Relaxed structures from a DFT study of Cd at the (10-12)[1-210] symmetric tilt grain boundary in hcp Ti

They can include metastable forms and reference structures, such as a clean host or a free molecule. Learned potentials proposed many of the starting structures, and made any amorphous part.

A slab (1 Cd and 127 Ti atoms, net moment 19.1 μB), relaxed in r2SCAN with the first 16 atoms held:
128
Lattice="5.8714 6.8825 0 -5.8714 6.8825 0 0 0 39.01" pbc="T T F"
Ti -1.47 2.896 18.949
Ti 1.465 2.897 18.949
Ti -1.471 9.779 18.949
Ti 1.465 9.779 18.949
Ti -0.003 0.941 20.361
Ti -2.938 4.997 20.359
Ti -0.003 4.998 20.359
Ti 2.932 4.997 20.359
Ti -2.939 7.824 20.361
Ti -0.003 7.824 20.361
Ti 2.933 7.824 20.361
Ti -0.003 11.88 20.359
Ti -1.47 2.897 21.766
Ti 1.465 2.898 21.766
Ti -1.471 9.78 21.766
Ti 1.465 9.78 21.766
Ti -2.938 5.985 6.496
Ti -0.003 5.985 6.496
Ti 2.933 5.985 6.496
Ti -0.003 12.868 6.496
Ti -0.003 1.956 7.005
Ti -2.938 8.838 7.005
Ti -0.003 8.838 7.005
Ti 2.933 8.837 7.005
Ti -1.471 4.215 8.159
Ti 1.465 4.215 8.159
Ti -1.471 11.097 8.159
Ti 1.465 11.097 8.159
Ti -4.406 7.01 8.622
Ti -1.471 7.01 8.622
Ti 1.465 7.01 8.623
Ti 4.401 7.01 8.622
Ti -0.003 2.316 9.808
Ti -2.939 9.198 9.809
Ti -0.003 9.198 9.808
Ti 2.933 9.198 9.808
Ti -2.939 5.145 10.397
Ti -0.003 5.145 10.396
Ti 2.933 5.146 10.397
Ti -0.003 12.028 10.396
Ti -4.407 7.348 11.527
Ti -1.471 7.348 11.527
Ti 1.465 7.348 11.527
Ti 4.401 7.348 11.527
Ti -1.471 3.277 12.097
Ti 1.465 3.277 12.097
Ti -1.471 10.159 12.097
Ti 1.465 10.159 12.097
Ti -2.938 5.462 13.253
Ti -0.002 5.463 13.253
Ti 2.933 5.462 13.253
Ti -0.002 12.345 13.253
Ti -0.003 1.402 13.802
Ti -2.939 8.284 13.802
Ti -0.003 8.284 13.802
Ti 2.933 8.284 13.802
Ti -1.47 3.567 14.948
Ti 1.465 3.567 14.948
Ti -1.47 10.449 14.948
Ti 1.465 10.449 14.948
Ti -4.406 6.452 15.523
Ti -1.47 6.451 15.523
Ti 1.465 6.452 15.523
Ti 4.401 6.451 15.523
Ti -0.003 1.732 16.732
Ti -2.938 8.614 16.731
Ti -0.003 8.614 16.732
Ti 2.933 8.614 16.732
Ti -2.939 4.549 17.186
Ti -0.003 4.549 17.186
Ti 2.932 4.549 17.186
Ti -0.003 11.432 17.186
Ti -4.407 6.654 18.332
Ti -1.471 6.654 18.332
Ti 1.465 6.654 18.332
Ti 4.4 6.653 18.332
Ti -4.405 6.647 22.389
Ti -1.472 6.646 22.386
Ti 1.463 6.648 22.39
Ti 4.4 6.648 22.384
Ti -2.942 4.54 23.538
Ti -0.001 4.54 23.538
Ti 2.935 4.544 23.539
Ti -0.006 11.426 23.541
Ti -0.005 1.726 23.978
Ti -2.94 8.614 23.983
Ti 0 8.614 23.982
Ti 2.935 8.609 23.98
Ti 4.4 6.441 25.185
Ti -4.401 6.451 25.199
Ti -1.471 6.452 25.19
Ti 1.46 6.451 25.2
Ti -1.471 3.559 25.775
Ti 1.471 3.552 25.773
Ti -1.473 10.427 25.777
Ti 1.459 10.434 25.776
Ti -0.019 1.389 26.923
Ti -2.939 8.261 26.93
Ti -0.004 8.261 26.927
Ti 2.947 8.272 26.925
Ti -2.923 5.464 27.457
Ti -0.019 5.464 27.457
Ti 2.933 5.481 27.458
Ti -0.002 12.363 27.455
Ti -1.471 3.243 28.601
Ti 1.466 3.281 28.598
Ti -1.466 10.169 28.602
Ti 1.458 10.166 28.607
Ti -4.425 7.294 29.176
Ti -1.47 7.324 29.238
Ti 1.48 7.298 29.178
Ti 4.4 7.256 29.251
Ti -2.914 5.124 30.382
Ti -0.025 5.125 30.378
Ti 2.913 5.115 30.402
Ti 0.007 11.999 30.39
Ti 0.012 2.326 30.828
Ti -2.947 9.178 30.805
Ti 0.011 9.169 30.82
Ti 2.924 9.209 30.825
Ti -4.397 6.971 31.955
Ti 1.459 6.959 31.957
Ti -1.471 6.889 32.052
Ti 4.404 7.05 32.064
Ti -1.465 4.032 32.517
Ti 1.392 4.098 32.526
Ti 1.532 10.996 32.522
Cd -1.474 10.87 32.664

A slab (1 Cd and 128 Ti atoms, net moment 20.2 μB), relaxed in r2SCAN with the first 16 atoms held:
129
Lattice="5.8714 6.8825 0 -5.8714 6.8825 0 0 0 39.01" pbc="T T F"
Ti -1.47 2.896 18.949
Ti 1.465 2.897 18.949
Ti -1.471 9.779 18.949
Ti 1.465 9.779 18.949
Ti -0.003 0.941 20.361
Ti -2.938 4.997 20.359
Ti -0.003 4.998 20.359
Ti 2.932 4.997 20.359
Ti -2.939 7.824 20.361
Ti -0.003 7.824 20.361
Ti 2.933 7.824 20.361
Ti -0.003 11.88 20.359
Ti -1.47 2.897 21.766
Ti 1.465 2.898 21.766
Ti -1.471 9.78 21.766
Ti 1.465 9.78 21.766
Cd 1.457 3.808 5.288
Ti -2.938 5.948 6.496
Ti -0.023 6.109 6.489
Ti 2.932 6.111 6.489
Ti -0.024 12.831 6.497
Ti -0.032 1.866 6.976
Ti -2.931 8.747 6.976
Ti -0.006 8.891 7.022
Ti 2.916 8.893 7.023
Ti -1.454 4.216 8.148
Ti 1.455 4.176 8.104
Ti -1.508 11.097 8.147
Ti 1.455 11.118 8.178
Ti -4.416 7.011 8.614
Ti -1.497 7.002 8.642
Ti 1.454 7.005 8.649
Ti 4.407 7.001 8.642
Ti -0.013 2.33 9.799
Ti -2.946 9.214 9.799
Ti -0.011 9.198 9.813
Ti 2.925 9.198 9.813
Ti -2.933 5.136 10.401
Ti 0.004 5.144 10.383
Ti 2.908 5.144 10.383
Ti -0.028 12.019 10.401
Ti -4.414 7.34 11.516
Ti -1.48 7.345 11.529
Ti 1.458 7.347 11.528
Ti 4.395 7.345 11.53
Ti -1.479 3.274 12.098
Ti 1.457 3.265 12.101
Ti -1.477 10.156 12.098
Ti 1.458 10.166 12.095
Ti -2.944 5.464 13.256
Ti -0.007 5.459 13.252
Ti 2.927 5.459 13.251
Ti -0.007 12.345 13.257
Ti -0.004 1.399 13.802
Ti -2.95 8.282 13.802
Ti -0.013 8.279 13.802
Ti 2.93 8.279 13.803
Ti -1.473 3.564 14.947
Ti 1.462 3.567 14.95
Ti -1.476 10.447 14.947
Ti 1.462 10.444 14.943
Ti -4.411 6.447 15.528
Ti -1.472 6.45 15.523
Ti 1.461 6.452 15.52
Ti 4.394 6.45 15.523
Ti -0.004 1.73 16.732
Ti -2.94 8.613 16.732
Ti -0.004 8.613 16.732
Ti 2.931 8.613 16.732
Ti -2.942 4.547 17.183
Ti -0.006 4.548 17.186
Ti 2.931 4.548 17.187
Ti -0.004 11.429 17.183
Ti -4.407 6.651 18.334
Ti -1.473 6.652 18.332
Ti 1.464 6.653 18.331
Ti 4.401 6.652 18.332
Ti -4.407 6.649 22.387
Ti -1.471 6.649 22.387
Ti 1.465 6.649 22.388
Ti 4.4 6.649 22.388
Ti -2.939 4.544 23.536
Ti -0.003 4.545 23.535
Ti 2.933 4.544 23.536
Ti -0.003 11.427 23.535
Ti -0.002 1.73 23.983
Ti -2.938 8.613 23.982
Ti -0.003 8.613 23.983
Ti 2.933 8.613 23.983
Ti -4.406 6.449 25.194
Ti -1.47 6.449 25.194
Ti 1.465 6.449 25.194
Ti 4.401 6.449 25.194
Ti -1.471 3.556 25.775
Ti 1.465 3.556 25.775
Ti -1.471 10.439 25.775
Ti 1.465 10.439 25.775
Ti -0.003 1.39 26.921
Ti -2.939 8.272 26.921
Ti -0.003 8.272 26.921
Ti 2.933 8.272 26.921
Ti -2.939 5.473 27.461
Ti -0.003 5.473 27.461
Ti 2.933 5.473 27.461
Ti -0.003 12.356 27.461
Ti -1.471 3.269 28.605
Ti 1.465 3.269 28.605
Ti -1.471 10.152 28.605
Ti 1.465 10.152 28.605
Ti -4.407 7.307 29.203
Ti -1.471 7.307 29.203
Ti 1.465 7.307 29.203
Ti 4.4 7.307 29.203
Ti -2.939 5.123 30.384
Ti -0.003 5.123 30.385
Ti 2.933 5.123 30.384
Ti -0.003 12.006 30.385
Ti -0.003 2.33 30.839
Ti -2.939 9.212 30.84
Ti -0.003 9.213 30.839
Ti 2.933 9.212 30.84
Ti -4.406 6.953 32
Ti -1.47 6.953 32
Ti 1.466 6.953 32
Ti 4.401 6.953 32
Ti -1.471 4.095 32.51
Ti 1.466 4.095 32.51
Ti -1.471 10.978 32.51
Ti 1.466 10.978 32.51

A slab (128 Ti atoms, net moment 20.5 μB), relaxed in r2SCAN with the first 16 atoms held:
128
Lattice="5.8714 6.8825 0 -5.8714 6.8825 0 0 0 39.01" pbc="T T F"
Ti -1.47 2.896 18.949
Ti 1.465 2.897 18.949
Ti -1.471 9.779 18.949
Ti 1.465 9.779 18.949
Ti -0.003 0.941 20.361
Ti -2.938 4.997 20.359
Ti -0.003 4.998 20.359
Ti 2.932 4.997 20.359
Ti -2.939 7.824 20.361
Ti -0.003 7.824 20.361
Ti 2.933 7.824 20.361
Ti -0.003 11.88 20.359
Ti -1.47 2.897 21.766
Ti 1.465 2.898 21.766
Ti -1.471 9.78 21.766
Ti 1.465 9.78 21.766
Ti -2.938 5.985 6.496
Ti -0.003 5.985 6.496
Ti 2.933 5.985 6.496
Ti -0.003 12.867 6.496
Ti -0.002 1.955 7.005
Ti -2.938 8.838 7.005
Ti -0.002 8.838 7.005
Ti 2.933 8.838 7.005
Ti -1.471 4.215 8.159
Ti 1.465 4.215 8.159
Ti -1.471 11.097 8.159
Ti 1.465 11.097 8.159
Ti -4.406 7.01 8.622
Ti -1.47 7.01 8.623
Ti 1.465 7.01 8.622
Ti 4.401 7.01 8.623
Ti -0.003 2.316 9.809
Ti -2.939 9.198 9.808
Ti -0.003 9.198 9.809
Ti 2.933 9.198 9.808
Ti -2.939 5.145 10.396
Ti -0.003 5.145 10.397
Ti 2.933 5.145 10.396
Ti -0.003 12.028 10.397
Ti -4.406 7.348 11.527
Ti -1.471 7.348 11.527
Ti 1.465 7.348 11.527
Ti 4.4 7.348 11.527
Ti -1.471 3.277 12.097
Ti 1.465 3.277 12.097
Ti -1.471 10.159 12.097
Ti 1.465 10.159 12.097
Ti -2.938 5.463 13.253
Ti -0.002 5.462 13.253
Ti 2.933 5.463 13.253
Ti -0.002 12.345 13.253
Ti -0.003 1.401 13.802
Ti -2.939 8.284 13.802
Ti -0.003 8.284 13.802
Ti 2.933 8.284 13.802
Ti -1.471 3.567 14.948
Ti 1.465 3.567 14.948
Ti -1.471 10.449 14.948
Ti 1.466 10.449 14.948
Ti -4.406 6.451 15.523
Ti -1.471 6.451 15.523
Ti 1.465 6.452 15.523
Ti 4.401 6.451 15.523
Ti -0.003 1.732 16.732
Ti -2.938 8.614 16.732
Ti -0.003 8.614 16.732
Ti 2.933 8.614 16.732
Ti -2.939 4.549 17.186
Ti -0.003 4.549 17.185
Ti 2.933 4.549 17.186
Ti -0.003 11.431 17.185
Ti -4.407 6.654 18.332
Ti -1.471 6.654 18.332
Ti 1.465 6.654 18.332
Ti 4.401 6.654 18.332
Ti -4.407 6.649 22.388
Ti -1.471 6.649 22.388
Ti 1.465 6.649 22.388
Ti 4.4 6.649 22.388
Ti -2.939 4.544 23.536
Ti -0.003 4.545 23.535
Ti 2.933 4.544 23.536
Ti -0.003 11.427 23.535
Ti -0.002 1.73 23.983
Ti -2.938 8.613 23.982
Ti -0.003 8.613 23.982
Ti 2.933 8.613 23.982
Ti -4.406 6.449 25.194
Ti -1.47 6.449 25.194
Ti 1.465 6.449 25.194
Ti 4.401 6.449 25.195
Ti -1.471 3.556 25.775
Ti 1.465 3.556 25.775
Ti -1.471 10.439 25.775
Ti 1.465 10.438 25.775
Ti -0.003 1.389 26.921
Ti -2.939 8.272 26.921
Ti -0.003 8.272 26.921
Ti 2.933 8.271 26.921
Ti -2.939 5.473 27.461
Ti -0.003 5.473 27.461
Ti 2.933 5.473 27.461
Ti -0.003 12.356 27.461
Ti -1.471 3.27 28.605
Ti 1.466 3.269 28.606
Ti -1.471 10.151 28.606
Ti 1.465 10.152 28.605
Ti -4.406 7.307 29.203
Ti -1.471 7.306 29.203
Ti 1.465 7.307 29.203
Ti 4.4 7.307 29.203
Ti -2.939 5.122 30.384
Ti -0.003 5.122 30.385
Ti 2.933 5.123 30.384
Ti -0.003 12.006 30.385
Ti -0.003 2.33 30.838
Ti -2.938 9.212 30.841
Ti -0.003 9.213 30.839
Ti 2.933 9.212 30.84
Ti -4.406 6.953 32
Ti -1.47 6.952 32
Ti 1.465 6.953 32
Ti 4.401 6.953 32
Ti -1.472 4.093 32.51
Ti 1.466 4.096 32.51
Ti -1.472 10.978 32.51
Ti 1.466 10.978 32.51
